Relaxed structures: TiNBr on CdPSe3

In the stack, the two sheets are strained by up to about 3% to share a cell.

The stack (Br34Cd12N34P12Se36Ti34), relaxed in r2SCAN+rVV10:
162
Lattice="12.9039 0 0 3.3083 17.2403 0 0 0 26.5625" pbc="T T F"
Se 5.459 1.989 7.008
Se 11.911 1.989 7.006
Se 2.102 3.865 6.999
Se 8.555 3.863 6.997
Se 5.409 5.64 7.004
Se 11.859 5.642 7.005
Se 2.26 7.738 7.006
Se 8.714 7.737 7.005
Se 5.356 9.614 7.001
Se 11.809 9.613 6.999
Se 2.21 11.388 7.008
Se 8.663 11.388 7.008
Se 5.513 13.482 7.008
Se 11.966 13.482 7.006
Se 8.61 15.359 7
Se 15.062 15.36 7
Se 5.465 17.135 7.007
Se 11.917 17.135 7.007
P 6.469 3.831 7.643
P 12.919 3.831 7.643
P 3.27 9.577 7.646
P 9.723 9.577 7.645
P 6.523 15.323 7.647
P 12.974 15.323 7.646
Cd 3.233 1.92 8.716
Cd 9.685 1.921 8.717
Cd 6.487 7.667 8.713
Cd 12.938 7.668 8.716
Cd 3.287 13.412 8.718
Cd 9.74 13.412 8.717
Cd 3.254 5.742 8.83
Cd 9.706 5.741 8.831
Cd 6.51 11.49 8.834
Cd 12.962 11.489 8.834
Cd 3.31 17.236 8.833
Cd 9.762 17.236 8.833
P 6.474 3.833 9.9
P 12.92 3.832 9.899
P 3.274 9.579 9.906
P 9.729 9.577 9.902
P 6.528 15.325 9.91
P 12.978 15.323 9.907
Se 1.076 2.025 10.541
Se 4.384 3.806 10.536
Se 10.831 3.796 10.545
Se 7.486 5.678 10.527
Se 13.928 5.671 10.54
Se 4.332 7.762 10.527
Se 10.791 7.768 10.539
Se 7.642 9.539 10.542
Se 10.739 11.418 10.54
Se 7.537 17.17 10.549
Se 13.981 17.169 10.544
Se 7.527 2.024 10.551
Se 14.093 9.541 10.557
Se 4.285 11.417 10.554
Se 7.586 13.512 10.552
Se 14.044 13.514 10.551
Se 4.442 15.294 10.56
Se 10.891 15.289 10.555
Br 6.761 0.169 14.068
Br 1.647 1.178 14.081
Br 9.431 2.199 14.069
Br 4.308 3.204 14.087
Br 12.102 4.229 14.075
Br 6.969 5.235 14.085
Br 1.865 6.26 14.078
Br 9.635 7.266 14.075
Br 4.525 8.29 14.087
Br 12.306 9.298 14.069
Br 7.186 10.318 14.083
Br 14.974 11.328 14.069
Br 9.852 12.345 14.077
Br 4.738 13.352 14.071
Br 12.523 14.368 14.075
Br 7.403 15.381 14.075
Br 15.194 16.393 14.075
Ti 0.311 0.169 16.061
Ti 8.095 1.185 16.057
Ti 2.979 2.198 16.063
Ti 10.762 3.211 16.059
Ti 5.643 4.227 16.065
Ti 13.428 5.24 16.06
Ti 8.309 6.255 16.063
Ti 3.19 7.269 16.064
Ti 10.977 8.284 16.059
Ti 5.855 9.298 16.064
Ti 13.643 10.311 16.057
Ti 8.523 11.326 16.062
Ti 3.404 12.34 16.058
Ti 11.19 13.354 16.06
Ti 6.071 14.368 16.06
Ti 13.855 15.382 16.059
Ti 8.738 16.396 16.057
N 4.204 0.676 16.477
N 11.988 1.691 16.476
N 6.869 2.704 16.476
N 1.75 3.719 16.476
N 9.535 4.733 16.476
N 4.416 5.748 16.475
N 12.202 6.762 16.476
N 7.083 7.776 16.477
N 1.964 8.791 16.476
N 9.749 9.804 16.476
N 4.629 10.819 16.477
N 12.416 11.832 16.475
N 7.297 12.847 16.478
N 15.082 13.86 16.476
N 9.963 14.876 16.477
N 4.845 15.888 16.477
N 12.629 16.904 16.475
N 6.762 0.17 17.166
N 1.643 1.183 17.169
N 9.428 2.198 17.166
N 4.309 3.212 17.171
N 12.095 4.227 17.167
N 6.975 5.24 17.171
N 1.857 6.255 17.169
N 9.643 7.269 17.168
N 4.524 8.283 17.171
N 12.309 9.297 17.166
N 7.19 10.312 17.17
N 14.974 11.326 17.166
N 9.858 12.34 17.168
N 4.737 13.353 17.167
N 12.523 14.368 17.168
N 7.404 15.382 17.167
N 15.188 16.396 17.168
Ti 10.654 0.677 17.583
Ti 5.536 1.69 17.584
Ti 13.321 2.705 17.584
Ti 8.202 3.72 17.583
Ti 3.083 4.734 17.584
Ti 10.869 5.748 17.584
Ti 5.749 6.762 17.584
Ti 13.536 7.776 17.583
Ti 8.416 8.79 17.584
Ti 3.297 9.806 17.584
Ti 11.083 10.818 17.583
Ti 5.964 11.832 17.584
Ti 13.749 12.846 17.583
Ti 8.63 13.862 17.584
Ti 3.511 14.874 17.583
Ti 11.297 15.89 17.584
Ti 6.178 16.903 17.584
Br 4.202 0.677 19.567
Br 11.987 1.691 19.566
Br 6.869 2.705 19.566
Br 1.75 3.72 19.567
Br 9.536 4.733 19.567
Br 4.416 5.747 19.566
Br 12.201 6.762 19.566
Br 7.083 7.776 19.567
Br 1.964 8.791 19.565
Br 9.749 9.804 19.567
Br 4.631 10.818 19.567
Br 12.415 11.832 19.567
Br 7.296 12.846 19.567
Br 15.082 13.861 19.567
Br 9.963 14.876 19.566
Br 4.845 15.889 19.566
Br 12.63 16.904 19.567
